Relaxed structures from a DFT study of an adlayer of acac on Mo(321)

They can include metastable forms and reference structures, such as a clean host or a free molecule. Learned potentials proposed many of the starting structures, and made any amorphous part.

A slab (C30H42Mo66O12), relaxed in rev-vdW-DF2 with the first 30 atoms held:
150
Lattice="9.9571 0 0 -1.9914 11.1768 0 0 0 27.5" pbc="T T F"
Mo 0 0 6
Mo 7.966 1.863 6
Mo 5.974 3.726 6
Mo 3.983 5.588 6
Mo 1.991 7.451 6
Mo 0 9.314 6
Mo 2.987 0.532 6.841
Mo 0.996 2.395 6.841
Mo 8.961 4.258 6.841
Mo 6.97 6.121 6.841
Mo 4.978 7.983 6.841
Mo 2.987 9.846 6.841
Mo 5.974 1.065 7.683
Mo 3.983 2.927 7.683
Mo 1.991 4.79 7.683
Mo 0 6.653 7.683
Mo 7.966 8.516 7.683
Mo 5.974 10.379 7.683
Mo 8.961 1.597 8.525
Mo 6.97 3.46 8.525
Mo 4.978 5.322 8.525
Mo 2.987 7.185 8.525
Mo 0.996 9.048 8.525
Mo -0.996 10.911 8.525
Mo 3.983 0.266 9.366
Mo 1.991 2.129 9.366
Mo 0 3.992 9.366
Mo 7.966 5.854 9.366
Mo 5.974 7.717 9.366
Mo 3.983 9.58 9.366
Mo 6.991 0.797 10.207
Mo 5.009 2.666 10.209
Mo 3.002 4.528 10.205
Mo 1.006 6.394 10.23
Mo -0.979 8.249 10.232
Mo 7.003 10.108 10.218
Mo 0.041 1.316 11.03
Mo 6.028 5.037 11.045
Mo 2.022 8.778 11.038
Mo 8.018 3.178 11.052
Mo 4.023 6.898 11.075
Mo 0.036 10.619 11.081
Mo 4.983 0.013 11.856
Mo 2.999 1.872 11.894
Mo 0.996 3.762 11.921
Mo 8.954 5.603 11.921
Mo 6.982 7.449 11.914
Mo 4.998 9.306 11.9
Mo 7.995 0.485 12.701
Mo 3.986 4.225 12.729
Mo 1.949 6.076 12.707
Mo 5.98 2.333 12.763
Mo 0.001 7.905 12.821
Mo 7.937 9.787 12.783
Mo 9.002 2.918 13.433
Mo 6.953 4.841 13.441
Mo 1.006 1.176 13.458
Mo 4.957 6.623 13.468
Mo 2.966 8.649 13.457
Mo 1.03 10.368 13.456
Mo 4.065 1.627 14.292
Mo 5.977 9.106 14.287
Mo 2.219 3.613 14.382
Mo 4.033 10.835 14.385
Mo -0.175 5.202 14.522
Mo 8.126 7.066 14.505
O 3.522 7.254 14.971
O 2.06 0.232 15.112
H 7.74 1.434 15.161
H 5.845 3.619 15.332
O 6.243 7.475 15.711
H 4.85 4.993 15.808
H -1.511 9.656 15.784
O 4.722 0.295 15.949
O 1.507 4.959 15.924
O 3.384 2.796 16.047
H 1.673 8.95 16.035
H -0.138 0.916 16.123
O 5.312 10.305 16.106
C 5.381 4.114 16.218
C 3.361 7.654 16.229
C 7.521 1.492 16.253
H 6.483 1.839 16.349
H 0.915 2.322 16.346
O 8.714 4.42 16.284
H 1.267 7.274 16.307
C 1.902 0.484 16.387
O -0.974 7.214 16.49
C 1.985 8.052 16.597
C 0.719 1.292 16.7
H 8.177 2.236 16.691
C 8.199 9.423 16.837
C 7.665 0.155 16.885
C 4.371 3.216 16.853
H 6.162 4.437 16.903
C 5.711 7.249 16.895
H 7.127 9.206 16.89
C 2.184 11.095 17.102
C 4.378 7.573 17.151
C 2.828 0.068 17.334
C 1.501 4.792 17.251
C -1.029 8.225 17.321
C 9.093 4.149 17.482
H 3.562 5.408 17.544
H 7.341 6.041 17.547
H -1.596 10.276 17.488
H 1.889 8.268 17.665
H 0.511 1.342 17.772
C 0.444 4.282 17.948
H 3.768 9.854 17.884
C 6.524 6.627 17.972
H 7.189 3.322 18.135
C 2.62 5.317 18.077
C 8.092 0.136 18.195
C 4.505 2.91 18.188
H 4.115 7.673 18.202
C 3.052 10.619 18.213
H 2.492 0.021 18.366
H 2.32 6.318 18.425
H 8.397 1.122 18.543
C 8.101 3.754 18.544
H 5.64 0.272 18.615
H 5.438 3.27 18.622
H 5.884 6.012 18.622
H 6.974 7.4 18.614
C -0.539 8.321 18.62
H 0.603 4.113 19.009
H 2.737 4.701 18.973
H -0.534 9.347 18.991
H 2.431 10.206 19.02
O 2.38 2.24 19.069
H 7.874 4.652 19.138
C 3.6 2.389 19.201
H 8.566 3.042 19.241
O 5.705 9.169 19.16
C 6.198 10.302 19.223
O -0.46 6.163 19.625
C -0.153 7.364 19.625
H 9.847 0.107 20.259
H 5.268 1.753 20.479
H 1.724 7.923 20.533
C 6.923 10.742 20.488
C 4.241 2.138 20.56
C 0.651 7.923 20.796
H 0.377 8.96 21.038
H 8.274 0.259 21.06
H 3.619 1.444 21.137
H 4.29 3.091 21.114
H 7.136 9.867 21.112
H 0.519 7.282 21.677

A slab (C30H42Mo66O12), relaxed in rev-vdW-DF2 with the first 30 atoms held:
150
Lattice="9.9571 0 0 -1.9914 11.1768 0 0 0 27.5" pbc="T T F"
Mo 0 0 6
Mo 7.966 1.863 6
Mo 5.974 3.726 6
Mo 3.983 5.588 6
Mo 1.991 7.451 6
Mo 0 9.314 6
Mo 2.987 0.532 6.841
Mo 0.996 2.395 6.841
Mo 8.961 4.258 6.841
Mo 6.97 6.121 6.841
Mo 4.978 7.983 6.841
Mo 2.987 9.846 6.841
Mo 5.974 1.065 7.683
Mo 3.983 2.927 7.683
Mo 1.991 4.79 7.683
Mo 0 6.653 7.683
Mo 7.966 8.516 7.683
Mo 5.974 10.379 7.683
Mo 8.961 1.597 8.525
Mo 6.97 3.46 8.525
Mo 4.978 5.322 8.525
Mo 2.987 7.185 8.525
Mo 0.996 9.048 8.525
Mo -0.996 10.911 8.525
Mo 3.983 0.266 9.366
Mo 1.991 2.129 9.366
Mo 0 3.992 9.366
Mo 7.966 5.854 9.366
Mo 5.974 7.717 9.366
Mo 3.983 9.58 9.366
Mo 6.995 0.794 10.224
Mo 4.998 2.67 10.212
Mo 3.006 4.522 10.2
Mo 1.021 6.382 10.224
Mo -0.976 8.258 10.211
Mo 6.989 10.11 10.2
Mo 8.015 3.179 11.042
Mo 5.99 5.042 11.032
Mo 2.041 8.767 11.042
Mo 0.016 10.631 11.031
Mo 0.038 1.316 11.084
Mo 4.021 6.904 11.085
Mo 3.009 1.862 11.872
Mo 1.026 3.731 11.93
Mo -0.987 5.567 11.884
Mo 6.992 7.45 11.871
Mo 5.009 9.319 11.93
Mo 2.997 11.156 11.883
Mo 7.999 0.505 12.744
Mo 6.023 2.295 12.733
Mo 2.024 6.093 12.746
Mo 0.049 7.882 12.732
Mo 4.023 4.235 12.775
Mo 8.007 9.823 12.773
Mo 6.93 4.79 13.436
Mo 0.956 10.378 13.434
Mo 8.966 2.933 13.547
Mo 2.992 8.521 13.547
Mo 1.063 1.148 13.553
Mo 5.045 6.736 13.554
Mo 4.113 1.679 14.276
Mo 2.024 3.512 14.315
Mo 8.096 7.267 14.275
Mo 6.008 9.101 14.313
Mo -0.155 5.274 14.409
Mo 3.828 10.862 14.407
O 4.176 3.717 15.038
O 8.16 9.304 15.036
C 5.084 4.731 15.33
C -0.888 10.319 15.323
O 8.753 3.631 15.508
O 2.782 9.218 15.508
H 0.903 1.349 15.647
C 7.385 3.434 15.576
C 6.498 4.584 15.606
H 4.87 6.939 15.645
C 1.414 9.021 15.574
C 0.526 10.171 15.602
H 9.32 0.359 15.721
H 3.342 5.938 15.747
C 0.439 0.339 15.928
O 1.177 4.571 15.949
C 4.42 5.926 15.94
O 5.166 10.165 15.943
O 4.879 0.669 16.017
H 7.286 1.309 15.992
O -1.095 6.262 16.019
H 1.312 6.895 15.997
H 0.883 11.04 16.149
H 6.855 5.452 16.156
C 7.131 2.276 16.483
C 1.16 7.864 16.485
H 6.145 2.371 16.935
H 0.176 7.963 16.94
H 0.582 0.369 17.042
H 4.586 5.964 17.05
C 4.935 0.429 17.31
H 7.882 2.363 17.292
C 1.03 4.597 17.256
C -1.04 6.028 17.312
H 1.912 7.953 17.291
C 5.031 10.201 17.251
H 3.015 3.845 17.532
H 7.014 9.437 17.5
H 2.946 1.137 17.697
H 6.941 6.776 17.693
C -0.045 5.235 17.881
C 3.948 10.825 17.878
C 6.068 9.514 18.048
C 2.051 3.884 18.054
C 3.944 1.135 18.158
H 1.664 2.862 18.235
C 7.936 6.749 18.16
H 4.277 2.188 18.268
O 5.261 4.141 18.324
H 8.285 7.795 18.282
H 5.669 8.506 18.288
O -0.674 9.784 18.308
O 0.179 1.319 18.672
O 4.319 6.926 18.703
H 2.208 4.367 19.028
H -0.075 5.141 18.967
H 6.26 10.041 18.993
H 3.924 10.733 18.964
H 3.862 0.678 19.153
H 7.837 6.284 19.15
C -0.438 9.948 19.538
H 6.854 2.596 19.627
C 5.49 4.274 19.559
H 1.212 8.562 19.64
C 0.486 1.048 19.87
C 4.606 6.626 19.9
C 0.337 8.84 20.248
C 6.126 3.09 20.287
C 5.181 5.412 20.346
H -0.295 7.94 20.331
C -0.84 11.059 20.323
H 5.346 2.351 20.535
H 9.11 2.514 20.714
H 0.87 2.942 20.824
H 3.341 8.122 20.796
H 5.068 8.52 20.82
C 0.154 2.108 20.914
C 4.344 7.699 20.951
H 6.617 3.382 21.225
H 0.666 9.121 21.258
H 5.406 5.343 21.412
H -0.605 11.016 21.387
H 0.201 1.729 21.944
H 4.429 7.326 21.98
